Relaxed structures from a DFT study of atomic H adsorbed on Al-terminated RuAl(100)

They can include metastable forms and reference structures, such as a clean host or a free molecule. Learned potentials proposed many of the starting structures, and made any amorphous part.

A slab (Al48HRu36), relaxed in rev-vdW-DF2 with the first 48 atoms held:
85
Lattice="10.7907 0 0 -4.1503 9.9606 0 0 0 25" pbc="T T F"
Al 0 0 6
Al 4.15 0.83 6
Al 8.3 1.66 6
Al 1.66 2.49 6
Al 5.81 3.32 6
Al -0.83 4.15 6
Al 3.32 4.98 6
Al 7.471 5.81 6
Al 0.83 6.64 6
Al 4.98 7.471 6
Al -1.66 8.3 6
Al 2.49 9.131 6
Ru 2.075 0.415 7.496
Ru 6.225 1.245 7.496
Ru -0.415 2.075 7.496
Ru 3.735 2.905 7.496
Ru 7.886 3.735 7.496
Ru 1.245 4.565 7.496
Ru 5.395 5.395 7.496
Ru -1.245 6.225 7.496
Ru 2.905 7.056 7.496
Ru 7.055 7.886 7.496
Ru 0.415 8.716 7.496
Ru 4.565 9.546 7.496
Al 0 0 8.993
Al 4.15 0.83 8.993
Al 8.3 1.66 8.993
Al 1.66 2.49 8.993
Al 5.81 3.32 8.993
Al -0.83 4.15 8.993
Al 3.32 4.98 8.993
Al 7.471 5.81 8.993
Al 0.83 6.64 8.993
Al 4.98 7.471 8.993
Al -1.66 8.3 8.993
Al 2.49 9.131 8.993
Ru 2.075 0.415 10.489
Ru 6.225 1.245 10.489
Ru -0.415 2.075 10.489
Ru 3.735 2.905 10.489
Ru 7.886 3.735 10.489
Ru 1.245 4.565 10.489
Ru 5.395 5.395 10.489
Ru -1.245 6.225 10.489
Ru 2.905 7.056 10.489
Ru 7.055 7.886 10.489
Ru 0.415 8.716 10.489
Ru 4.565 9.546 10.489
Al 4.143 0.845 11.97
Al 8.291 1.656 11.955
Al 1.673 2.491 11.97
Al 5.794 3.321 11.97
Al -0.823 4.156 11.955
Al 3.325 4.968 11.97
Al 7.469 5.815 11.961
Al 0.828 6.632 11.955
Al 4.983 7.473 11.961
Al -1.665 8.301 11.961
Al 2.49 9.141 11.955
Al 6.64 9.957 11.961
Ru 2.072 0.415 13.546
Ru 6.218 1.25 13.539
Ru -0.438 2.072 13.504
Ru 7.904 3.742 13.505
Ru 1.248 4.564 13.538
Ru 5.394 5.398 13.546
Ru -1.244 6.224 13.533
Ru 2.9 7.077 13.505
Ru 7.053 7.887 13.524
Ru 0.416 8.697 13.505
Ru 4.559 9.55 13.533
Ru 3.734 2.907 13.68
Al 4.163 0.742 14.783
Al 8.293 1.663 14.784
Al 1.569 2.472 14.783
Al 5.897 3.342 14.784
Al -0.827 4.151 14.784
Al 3.302 5.071 14.782
Al 7.474 5.818 14.784
Al 0.831 6.637 14.784
Al 4.98 7.48 14.784
Al -1.665 8.294 14.784
Al 2.485 9.137 14.784
Al 6.632 9.957 14.784
H 3.736 2.91 15.364

A slab (Al48HRu36), relaxed in rev-vdW-DF2 with the first 48 atoms held:
85
Lattice="10.7907 0 0 -4.1503 9.9606 0 0 0 25" pbc="T T F"
Al 0 0 6
Al 4.15 0.83 6
Al 8.3 1.66 6
Al 1.66 2.49 6
Al 5.81 3.32 6
Al -0.83 4.15 6
Al 3.32 4.98 6
Al 7.471 5.81 6
Al 0.83 6.64 6
Al 4.98 7.471 6
Al -1.66 8.3 6
Al 2.49 9.131 6
Ru 2.075 0.415 7.496
Ru 6.225 1.245 7.496
Ru -0.415 2.075 7.496
Ru 3.735 2.905 7.496
Ru 7.886 3.735 7.496
Ru 1.245 4.565 7.496
Ru 5.395 5.395 7.496
Ru -1.245 6.225 7.496
Ru 2.905 7.056 7.496
Ru 7.055 7.886 7.496
Ru 0.415 8.716 7.496
Ru 4.565 9.546 7.496
Al 0 0 8.993
Al 4.15 0.83 8.993
Al 8.3 1.66 8.993
Al 1.66 2.49 8.993
Al 5.81 3.32 8.993
Al -0.83 4.15 8.993
Al 3.32 4.98 8.993
Al 7.471 5.81 8.993
Al 0.83 6.64 8.993
Al 4.98 7.471 8.993
Al -1.66 8.3 8.993
Al 2.49 9.131 8.993
Ru 2.075 0.415 10.489
Ru 6.225 1.245 10.489
Ru -0.415 2.075 10.489
Ru 3.735 2.905 10.489
Ru 7.886 3.735 10.489
Ru 1.245 4.565 10.489
Ru 5.395 5.395 10.489
Ru -1.245 6.225 10.489
Ru 2.905 7.056 10.489
Ru 7.055 7.886 10.489
Ru 0.415 8.716 10.489
Ru 4.565 9.546 10.489
Al 4.151 0.83 11.968
Al 8.301 1.65 11.973
Al 1.66 2.49 11.967
Al 5.81 3.33 11.973
Al -0.831 4.151 11.968
Al 3.323 4.985 11.972
Al 7.472 5.809 11.973
Al 0.839 6.644 11.973
Al 4.98 7.47 11.987
Al -1.67 8.297 11.973
Al 2.489 9.132 11.973
Al 6.638 9.957 11.972
Ru 2.074 0.417 13.525
Ru 6.221 1.252 13.53
Ru -0.413 2.075 13.526
Ru 3.733 2.905 13.526
Ru 7.89 3.728 13.531
Ru 1.246 4.564 13.525
Ru 5.393 5.422 13.533
Ru -1.237 6.224 13.531
Ru 2.931 7.064 13.533
Ru 7.03 7.878 13.534
Ru 0.406 8.717 13.532
Ru 4.568 9.519 13.534
Al 4.149 0.831 14.797
Al 8.306 1.632 14.786
Al 1.66 2.49 14.797
Al 5.805 3.348 14.786
Al -0.829 4.149 14.797
Al 3.328 4.992 14.791
Al 7.466 5.813 14.792
Al 0.857 6.646 14.786
Al -1.688 8.294 14.786
Al 2.494 9.128 14.792
Al 6.633 9.95 14.791
Al 4.98 7.471 15.101
H 4.98 7.47 16.722
